Relaxed structures: amorphous Al0.7Ba0.3O0.82N0.35 on GaN

The learned potential PET-MAD made the insulator by melting and quenching. DFT then relaxed each cell, the stacks only partly.

A cell of the glass alone (Al37Ba16N19O43), relaxed in r2SCAN:
115
Lattice="11.8284 0.1819 -0.0484 0.1819 12.0529 0.0572 -0.0484 0.0572 12.2413" pbc="T T T"
Ba 10.312 3.059 -0.017
O 10.584 11.998 0.041
Ba 0.127 8.192 0.161
O 5.117 0.869 0.254
O 7.289 3.031 0.44
O 3.148 9.523 0.387
Al 3.397 7.678 0.82
Al 2.277 10.995 0.795
Al 9.44 6.512 1.102
O 7.176 9.493 1.151
O 10.493 5.147 1.541
Al 11.41 12.111 1.547
O 0.403 1.45 1.599
N 7.737 5.979 1.62
N 1.974 6.935 1.612
Ba 7.789 0.698 1.843
Al 4.408 0.827 1.794
Al 7.086 4.248 1.785
O 0.692 10.491 1.783
O 4.937 7.541 1.914
Ba 1.29 4.506 2.037
O 3.272 2.339 2.056
N 9.973 8.026 2.076
N 3.19 11.774 2.212
Al 8.622 9.159 2.328
N 5.287 4.363 2.423
Al 5.989 8.86 2.435
Al 1.948 1.211 2.519
O 8.338 3.537 2.846
N 10.207 0.647 2.885
O 5.479 1.393 3.078
Al 9.775 4.576 3.116
Al 11.401 1.929 3.242
Al 4.517 2.932 3.272
Al 4.875 6.019 3.31
O 2.577 9.183 3.34
O 8.931 10.516 3.338
Al 7.782 6.511 3.43
Al 2.173 7.358 3.409
O 7.398 8.28 3.355
Al 0.848 9.638 3.405
O 5.343 10.12 3.426
O 11.159 3.608 3.544
Al 3.657 10.535 3.512
Al 10.491 7.569 3.854
N 1.156 1.391 4.102
N 9.428 6.028 4.228
N 0.462 7.936 4.155
N 3.428 6.432 4.35
Al 10.181 11.447 4.253
O 6.354 6.054 4.365
N 0.167 10.711 4.784
O 3.998 2.849 4.933
O 3.17 11.09 5.107
Ba 7.164 3.556 5.171
Al 1.643 12.024 5.211
O 10.048 8.542 5.4
O 9.253 2.443 5.491
Ba 7.67 9.533 5.63
Al 11.675 9.257 5.697
O 9.271 11.618 5.781
Ba 5.139 0.207 6.09
Ba 11.658 3.073 6.113
Al 2.974 2.485 6.371
Al 8.99 1.116 6.529
Ba 3.047 8.492 6.524
O 1.984 0.992 6.577
Ba 4.34 5.202 6.646
O 2.086 3.873 6.898
Ba 10.05 6.42 7.125
O 7.367 1.179 7.278
N 0.618 9.069 7.358
O 4.386 2.39 7.476
O 5.999 10.053 7.531
O 6.959 4.038 7.799
O 10.08 1.238 7.892
O 10.834 4.125 8.347
O 3.115 6.476 8.417
Al 7.09 2.37 8.507
Ba 1.822 11.508 8.665
O 4.419 12.008 8.677
Al 5 10.354 8.938
O 10.202 8.356 9.04
Al 11.867 8.991 8.998
Al 4.269 1.65 9.052
Al 10.279 2.572 9.053
Al 7.694 4.749 9.245
O 8.304 6.369 9.183
Ba 9.111 11.08 9.209
Ba 1.379 4.641 9.256
N 3.469 9.362 9.264
Al 2.863 7.635 9.699
N 8.502 3.023 9.763
N 5.931 1.809 9.967
O 2.861 2.163 9.96
O 1.073 7.704 9.994
O 11.573 10.589 9.985
N 11.537 1.801 10.215
Al 9.105 7.618 10.174
O 6.445 4.617 10.53
O 8.045 8.933 10.713
N 5.514 10.454 10.829
Al 1.43 1.833 11.037
Al 7.055 2.995 10.97
Al 11.753 12.103 11.005
Al 5.812 0.25 11.068
Al 3.992 9.378 11.061
N 3.867 7.48 11.311
O 7.665 11.766 11.531
O 9.69 6.871 11.629
Ba 6.388 6.869 11.671
Al 7.144 10.08 11.656
N 1.673 12.078 11.663
O 1.475 3.423 11.865
Ba 4.073 3.655 11.966

A cell of the glass alone (Al37Ba16N19O43), relaxed in r2SCAN:
115
Lattice="12.4801 0.0389 0.121 0.0389 12.123 -0.1485 0.121 -0.1485 12.3666" pbc="T T T"
Al 7.814 8.876 -0.028
N 10.624 6.964 0.131
O 11.993 3.14 0.433
O 1.409 8.187 0.93
O 4.352 9.642 0.976
Al 0.436 4.426 1.121
O 8.372 8.316 1.495
Ba 4.372 3.196 1.609
O 8.852 5.183 1.551
O 5.228 5.563 1.611
O 11.161 9.36 1.608
Al 10.241 6.212 1.747
Ba 1.07 1.072 1.8
O 1.787 3.671 1.954
Al 0.402 9.025 2.105
Ba 5.799 11.477 2.109
Ba 9.876 2.99 2.236
N 11.77 5.328 2.366
Al 9.614 8.955 2.526
Ba 3.614 7.872 2.556
O 1.149 10.556 2.634
O 7.997 1.165 2.749
Ba 7.15 6.261 3.114
N 8.862 10.421 3.302
N 10.021 7.344 3.517
O 0.349 7.971 3.479
Al 11.799 6.604 3.673
O 6.076 8.615 3.723
N 5.384 2.059 3.837
Al 8.834 0.066 3.872
Al 7.166 2.099 4.05
O 3.587 9.838 4.074
O 7.859 3.762 4.227
Al 7.451 9.7 4.186
Al 2.218 10.95 4.175
N 2.712 0.634 4.318
O 10.498 0.623 4.25
Ba 1.823 4.35 4.361
N 6.249 10.991 4.751
Ba 11.401 10.294 4.894
Al 4.365 1.099 4.979
Al 5.044 9.59 4.981
Al 9.105 4.471 5.225
O 12.178 5.756 5.185
N 10.475 3.371 5.405
Al 9.468 7.459 5.363
N 8.103 1.07 5.459
O 8.283 8.829 5.549
Al 9.989 1.595 5.672
N 1.222 10.599 5.674
N 8.648 5.969 6.088
Al 6.715 -0.04 6.259
O 10.896 7.988 6.329
O 0.886 3.467 6.429
Al 11.717 4.187 6.548
Al 12.353 6.965 6.485
O 1.427 7.637 6.494
N 5.281 8.867 6.629
Ba 1.159 0.897 6.725
N 5.091 1.001 6.781
Al 1.303 9.325 6.904
Al 7.109 9.261 6.875
O 10.76 1.09 7.204
Ba 7.029 3.071 7.172
O 7.412 10.95 7.375
O 12.185 5.652 7.643
Al 8.176 6.349 7.877
Al 5.526 7.682 7.939
O 10.736 3.8 8.125
N 7.36 7.987 8.201
Al 4.294 1.682 8.325
N 0.498 9.575 8.491
Al 10.389 2.134 8.565
Ba 2.128 4.461 8.65
O 7.153 5.149 8.651
O 2.52 1.794 8.85
N 4.942 3.362 8.846
Ba 9.948 8.905 8.833
N 4.49 6.495 8.858
Al 11.063 5.406 8.975
O 9.589 6.336 8.96
O 8.691 1.965 9.123
Al 5.531 5.044 9.301
Ba 6.184 11.023 9.628
Al 0.494 8.331 9.771
O 4.601 0.879 9.931
O 12.07 6.834 9.905
O 11.371 1.844 10.002
Al 3.799 7.484 10.205
Ba 12.447 11.699 10.167
O 2.011 7.65 10.428
O 4.594 9.066 10.408
Al 2.938 1.352 10.648
Al 5.211 2.774 10.614
O 11.272 4.589 10.625
Al 8.27 2.157 10.763
O 5.759 4.716 11.096
O 6.682 2.058 11.296
Al 11.178 2.959 11.326
O 12.199 9.236 11.266
Ba 8.543 5.505 11.367
O 9.39 9.091 11.424
O 3.704 2.719 11.51
Al 11.931 6.012 11.471
N 1.853 0.349 11.66
O 9.474 2.755 11.808
Ba 2.499 10.093 11.904
N 3.904 6.922 11.983
Al 5.352 8.769 12.022
O 6.74 9.954 12.019
O 1.02 5.463 12.089
Al 2.097 6.891 12.115
O 6.594 7.377 12.071
Al 5.375 5.961 12.33
Al 10.898 8.605 12.268

A cell of the glass alone (Al37Ba16N19O43), relaxed in r2SCAN:
115
Lattice="11.4199 0.1167 0.0053 0.1167 12.1819 -0.0043 0.0053 -0.0043 12.5975" pbc="T T T"
O 7.354 1.526 0.202
Ba 10.938 2.289 0.275
Ba 0.707 8.461 0.797
Ba 4.76 0.785 0.997
Al 4.305 9.74 1.022
Al 3.695 6.493 1.063
Ba 9.01 11.297 1.076
Al 8.287 6.006 1.205
O 1.954 6.206 1.161
O 10.062 6.325 1.152
O 2.926 10.778 1.285
O 1.86 1.204 1.424
O 4.539 5.027 1.477
N 7.92 4.205 1.599
Al 7.645 2.292 1.754
N 4.166 8.074 1.873
N 5.924 10.222 1.866
O 7.263 7.204 2.007
Ba 2.465 3.571 2.147
O 10.221 9.172 2.338
O 0.268 11.363 2.329
Al 1.976 11.866 2.297
Al 6.018 8.383 2.411
O 11.223 3.885 2.514
Al 9.437 3.926 2.758
N 9.123 2.1 2.895
N 6.623 1.029 2.991
Ba 0.24 6.108 3.342
Al 6.487 11.312 3.291
Al 11.282 10.117 3.364
O 4.085 2.342 3.568
Al 3.907 8.07 3.677
O 1.167 8.905 3.685
O 8.118 10.735 3.712
Ba 6.095 4.979 3.776
O 9.067 5.224 3.95
O 2.534 11.88 3.95
Ba 8.636 8.123 4.082
N 5.671 7.938 4.224
Al 8.053 1.569 4.295
Ba 11.364 1.552 4.332
Al 5.351 1.383 4.425
O 2.673 7.086 4.509
O 3.6 4.641 4.906
O 10.678 10.516 4.936
N 5.486 11.626 4.85
O 3.554 9.408 5.024
Al 9.108 11.21 5.071
Al 3.661 11.28 5.133
O 6.789 2.457 5.22
Al 3.362 2.943 5.153
Al 1.938 8.616 5.212
N 9.042 0.749 5.628
Al 9.419 5.239 5.686
O 10.269 6.854 5.751
Al 2.986 5.946 5.863
Al 5.079 8.46 5.913
N 1.776 2.48 6.032
O 10.486 3.902 5.956
N 4.455 1.863 6.105
Al 6.446 11.067 6.421
O 8.301 10.604 6.543
O 7.935 5.474 6.593
O 4.325 6.933 6.63
Al 0.613 3.735 6.722
N 1.318 5.556 6.654
Al 6.087 2.005 6.837
O 2.992 11.732 6.753
Al 0.113 7.068 6.941
N 1.425 8.426 6.91
Al 2.949 1.344 7.022
N 5.82 9.524 7.118
Al 8.414 0.156 7.3
Ba 0.36 10.954 7.449
N 6.616 0.409 7.593
O 6.118 3.401 7.997
Ba 7.948 8.073 7.964
Al 7.31 4.804 8.091
O 10.489 7.711 8.344
Al 1.786 5.19 8.397
Al 4.612 6.543 8.39
Al 2.208 8.229 8.599
N 3.242 2 8.728
N 0.553 3.753 8.712
N 3.568 5.056 8.674
Al 4.436 3.487 8.778
O 6.303 6.13 8.75
O 9.452 12.241 8.771
Ba 4.506 10.984 8.932
O 8.622 4.265 9.111
N 3.925 8.098 9.198
N 0.76 0.49 9.311
Al 1.418 2.167 9.349
O 1.365 6.695 9.312
Al 10.263 3.919 9.698
O 1.148 9.217 9.694
Al 11.436 7.942 9.777
Al 10.496 0.637 10.002
Ba 7.424 1.746 10.191
O 10.008 2.307 10.374
Al 3.638 1.857 10.539
O 4.927 3.074 10.504
Al 4.079 8.085 10.956
O 2.046 2.482 11.103
O 4.129 0.341 11.156
O 10.677 4.861 11.167
O 10.811 7.657 11.347
Ba 1.879 5.047 11.391
Ba 1.77 11.434 11.459
O 10.538 12.084 11.634
O 4.196 9.522 11.848
Ba 6.108 4.866 11.936
O 4.036 6.657 11.893
Al 9.934 6.247 11.95
O 8.183 6.269 12.019

A cell of the glass alone (Al37Ba16N19O43), relaxed in r2SCAN:
115
Lattice="12.2873 -0.0357 0.1604 -0.0357 12.0967 0.0647 0.1604 0.0647 12.4167" pbc="T T T"
O 11.797 0.939 0.209
O 0.257 9.098 0.207
O 6.297 8.242 0.391
N 9.172 7.474 0.452
Ba 1.659 11.38 0.619
O 7.731 0.042 0.742
Ba 9.782 5.003 0.74
Al 6.312 3.373 0.791
O 6.767 5.236 0.874
O 4.714 0.383 0.975
Al 8.531 1.655 0.986
Al 3.63 4.864 1.113
Al 7.527 7.175 1.085
Al 1.057 3.25 1.173
O 2.206 1.896 1.405
O 1.903 4.721 1.439
N 4.66 3.449 1.636
Ba 1.963 7.465 1.603
Al 3.959 1.731 1.786
Al 11.376 1.002 1.886
O 7.428 2.632 1.913
O 3.232 9.795 1.89
O 4.272 6.163 2.142
Ba 10.475 9.344 2.09
Ba 5.645 10.023 2.133
O 9.762 1.533 2.398
O 12.044 2.635 2.475
Al 5.892 5.701 2.536
O 11.814 11.639 2.651
N 7.313 6.851 2.926
Al 10.474 2.95 3.42
N 9.607 4.5 3.439
Al 2.512 10.056 3.447
Al 4.707 3.476 3.549
N 0.712 9.301 3.495
O 4.462 1.682 3.571
O 1.98 11.705 3.743
N 6.193 4.472 4.03
Al 8.002 5.149 3.964
Al 0.259 11.053 3.975
Ba 7.553 1.405 4.192
Ba 1.575 2.099 4.317
O 1.53 6.549 4.341
O 3.256 3.985 4.382
Al 7.55 7.652 4.582
Al 1.461 8.234 4.76
N 3.215 9.092 4.829
O 8.591 9.07 4.816
O 11.033 2.386 4.971
Al 2.733 5.488 5.166
O 6.134 8.554 5.272
Ba 11.09 5.751 5.351
O 6.706 11.368 5.545
N 7.843 6.129 5.588
N 11.744 11.521 5.673
Al 5.974 5.387 5.78
N 4.328 6.231 5.764
Al 4.475 8.05 5.769
Ba 4.468 0.33 5.853
Al 7.322 9.792 5.888
Al 11.258 1.09 6.135
O 1.051 8.736 6.403
O 7.61 2.189 6.537
O 1.653 4.889 6.493
Al 2.614 9.63 6.567
O 0.62 1.448 6.75
O 2.387 11.321 6.803
Al 0.71 11.748 6.966
Ba 10.669 9.365 7.125
O 9.47 4.294 7.256
Al 8.155 5.557 7.4
N 3.914 8.775 7.443
O 10.227 1.461 7.508
N 6.379 4.737 7.51
Al 8.966 2.636 7.552
O 11.184 6.73 7.644
O 7.791 9.504 7.571
Al 6.527 2.932 7.735
O 5.104 1.945 7.799
Ba 11.975 3.623 7.87
Ba 3.593 4.071 7.967
Ba 1.266 7.028 8.206
O 12.267 10.865 8.432
Ba 6.732 11.7 8.736
N 8.554 6.73 8.833
Al 4.549 7.898 8.807
O 7.879 2.769 9.028
Al 7.725 8.402 9.022
O 3.754 6.437 9.324
Al 10.405 6.666 9.273
N 5.972 8.232 9.767
O 1.827 4.652 9.966
O 11.299 5.298 10.08
Ba 11.02 11.972 10.135
O 12.017 2.608 10.213
N 8.47 0.302 10.281
N 11.036 8.131 10.332
Ba 6.391 5.549 10.424
N 8.221 9.415 10.53
Al 0.244 4.3 10.562
Al 8.156 2.043 10.695
Al 2.792 5.935 10.722
O 1.599 7.18 11.088
Al 0.179 8.188 11.239
Al 6.538 9.143 11.247
Al 9.651 8.722 11.471
Al 8.351 11.091 11.589
N 6.601 2.303 11.731
O 6.282 10.919 11.686
Al 11.276 2.375 11.783
O 3.955 5.432 11.868
N 9.503 2.558 11.967
Al 6.285 0.556 12.328
O 9.876 10.396 12.259
O 12.335 3.77 12.44

A cell of the glass alone (Al37Ba16N19O43), relaxed in r2SCAN:
115
Lattice="12.3754 -0.2021 0.2584 -0.2021 12.0844 0.1119 0.2584 0.1119 12.0435" pbc="T T T"
O 1.809 6.138 0.149
N 5.696 7.109 0.662
Al 6.774 11.171 0.686
Al 10.178 11.71 0.709
Al 8.456 4.608 0.754
Al 5.291 5.371 0.774
O 5.814 9.676 0.802
O 7.268 1.429 0.876
N 9.524 3.09 0.899
Al 9.447 7.539 0.938
Al -0.12 9.4 1.327
O 6.741 4.279 1.379
N 11.727 10.994 1.417
Al 5.934 2.574 1.482
O 8.153 8.44 1.613
Ba 2.867 2.619 1.78
N 9.441 5.876 1.84
Al 6.446 8.337 1.762
Al 8.734 1.738 1.878
O 10.738 8.279 1.988
O 10.025 0.522 2.112
O 4.215 4.928 2.115
Ba 3.292 7.505 2.208
O 6.816 11.422 2.494
O 0.946 8.977 2.661
Al 11.681 -0.03 2.782
O 0.274 1.589 2.859
N 5.115 1.829 2.958
Al 10.366 6.974 3.138
Ba 11.447 3.934 3.238
Al 6.506 0.69 3.43
O 5.95 8.084 3.432
O 7.975 1.794 3.451
Ba 7.233 5.829 3.549
Ba 8.795 10.137 3.563
O 11.845 6.486 3.918
Al 0.64 8.001 4.073
O 9.196 7.528 4.337
O 11.061 11.119 4.306
O 2.232 2.697 4.43
O 2.198 7.285 4.501
Al 0.683 1.863 4.62
Ba 4.31 4.079 4.692
Ba 3.658 0.581 5.156
O 6.012 12.012 5.183
O 11.755 2.767 5.391
O 0.035 9.062 5.446
N 0.998 0.287 5.578
Ba 9.203 2.077 5.629
O 9.061 4.959 5.575
Ba 5.939 8.978 5.722
Al 12.009 10.675 5.69
Al 9.243 6.778 5.908
Al 2.695 7.037 6.159
O 6.509 3.886 6.3
O 8.364 11.416 6.347
O 7.455 6.753 6.542
O 3.485 5.541 6.627
Al 7.736 4.986 6.78
O 3.8 8.289 6.774
Al 6.714 11.926 6.8
O 4.299 2.254 6.947
O 1.084 6.948 6.927
N 10.365 7.052 7.225
Al 11.969 7.81 7.18
Al 0.54 0.226 7.333
N 11.235 10.815 7.399
O 7.07 1.406 7.587
Al 5.831 2.791 7.573
Ba 11.049 4.41 7.625
Al 9.553 11.513 7.673
Ba 2.21 3.524 7.844
O 5.826 10.867 7.918
N 9.982 1.255 8.033
O 8.399 4.755 8.369
O 0.423 1.562 8.488
Ba 5.071 6.362 8.464
O 1.171 11.112 8.518
Al 1.127 6.897 8.734
Ba 3.417 9.703 8.832
Al 11.98 9.98 8.848
Al 8.35 1.136 8.891
N 12.371 8.196 9.042
N 5.847 3.754 9.15
O 0.392 5.368 9.084
N 8.371 11.257 9.171
Ba 8.809 7.382 9.328
Al 11.175 1.589 9.386
Al 6.604 10.735 9.61
N 2.676 7.014 9.702
Al 7.634 4.005 9.798
O 6.106 9.011 9.992
O 10.859 3.197 10.092
N 8.108 2.282 10.296
O 2.929 3.832 10.328
N 11.015 10.188 10.379
Al 4.725 3.607 10.59
Al 9.534 11.199 10.586
Al 2.962 5.541 10.847
Al 11.711 8.567 10.832
N 10.663 0.743 11.045
Ba 0.918 11.894 11.014
O 8.322 5.077 11.085
N 6.296 11.829 11.057
O 4.714 5.312 11.231
Al 6.671 1.505 11.259
Al 9.731 2.419 11.261
Al 2.19 7.899 11.34
O 10.401 7.476 11.378
Ba 11.812 5.079 11.591
Al 5.428 8.647 11.619
O 3.673 8.807 11.619
N 0.749 8.933 11.705
N 5.267 2.545 11.931
O 8.865 11.033 12.296

A cell of the glass alone (Al37Ba16N19O43), relaxed in r2SCAN:
115
Lattice="11.9682 0.1399 -0.1466 0.1399 12.3603 0.0095 -0.1466 0.0095 11.9616" pbc="T T T"
O 10.806 1.537 0.056
Ba 6.224 4.577 0.245
O 1.288 3.856 0.291
O 3.175 8.2 0.372
N 4.156 2.469 0.468
O 10.799 8.508 0.596
Al 7.629 12.03 0.566
Ba 10.318 4.136 0.764
N 8.76 10.692 0.93
Al 4.752 7.546 1.002
Al 2.446 2.78 1.203
Al 11.685 1.115 1.527
N 1.509 1.235 1.466
N 2.652 10.889 1.607
Ba 1.754 6.053 1.658
N 6.627 0.617 1.776
Al 5.11 1.72 1.866
Al 2.865 9.095 1.938
O 8.072 4.698 2.049
N 4.733 5.942 1.974
O 11.514 11.648 1.973
Ba 8.272 7.231 2.123
Al 11.313 8.35 2.27
Al 9.878 10.872 2.316
Al 2.558 0.174 2.492
N 1.081 8.793 2.519
O 2.781 3.853 2.625
O 10.989 6.599 2.566
Al 1.038 10.633 2.638
N 4.431 8.552 2.705
O 11.284 2.216 2.83
Al 4.394 4.449 2.969
N 5.701 3.156 3.065
N 4.023 0.941 3.233
O 10.118 9.319 3.163
Al 7.613 0.832 3.352
O 8.524 2.366 3.419
Al 7.433 3.809 3.397
Al 4.933 7.015 3.489
O 9.15 11.997 3.577
Ba 5.21 10.944 3.743
Al 10.144 2.52 4.043
O 1.712 11.632 3.961
Al 11.264 5.857 4.118
Al 5.143 1.9 4.415
O 10.441 4.24 4.437
O 0.983 5.615 4.477
O 6.385 7.307 4.473
O 4.428 5.427 4.579
N 6.569 0.824 4.842
Ba 1.551 3.02 4.784
N 7.588 4.671 5.031
Al 9.905 12.138 5.21
O 10.077 6.606 5.304
Ba 8.331 9.067 5.389
O 11.35 11.217 5.435
O 10.312 1.465 5.474
Al 6.293 5.844 5.463
Al 9.241 4.949 5.558
Al 1.089 11.516 5.609
O 4.317 2.744 5.737
Ba 2.089 6.984 6.242
O 1.161 0.777 6.267
Al 4.308 4.43 6.28
O 5.789 11.031 6.293
O 8.694 11.526 6.317
Al 7.075 12.325 6.406
Al 11.62 1.551 6.809
O 1.792 10.419 6.775
O 11.894 3.243 6.883
N 5.506 5.558 7.035
Al 10.386 6.693 7.101
O 2.844 4.496 7.212
O 9.67 4.99 7.303
Ba 3.581 0.654 7.583
O 9.49 8.09 7.599
Al 5.509 9.945 7.643
O 6.944 8.975 7.681
N 0.046 6.106 7.759
O 3.999 9.047 7.754
O 6.785 0.803 7.968
Al 11.441 4.501 7.959
Ba 11.147 10.386 7.955
O 11.205 0.648 8.216
Ba 7.032 4.09 8.269
Al 2.46 9.762 8.267
Al 8.087 8.16 8.652
O 1.488 8.384 8.794
Al 3.132 4.311 8.969
O 5.346 11.008 8.994
O 7.325 6.726 9.286
Al 0.818 6.785 9.277
Ba 4.64 6.975 9.31
Al 6.293 12.409 9.451
O 11.549 3.938 9.637
O 2.307 10.948 9.585
N 4.805 3.995 9.702
Ba 9.384 1.132 9.828
O 2.365 2.804 9.839
N 2.063 5.556 9.853
O 4.72 0.975 9.996
O 11.558 7.396 10.314
O 8.625 8.763 10.336
O 10.374 10.997 10.304
Al 1.152 4.115 10.526
Ba 0.857 0.779 10.614
Al 4.127 2.526 10.601
N 7.504 11.895 10.721
Al 7.518 7.237 10.974
Al 8.867 10.5 11.066
Al 10.11 7.513 11.249
Ba 4.286 10.796 11.341
Ba 0.665 9.482 11.401
N 8.877 6.302 11.716
N 5.96 7.554 11.787
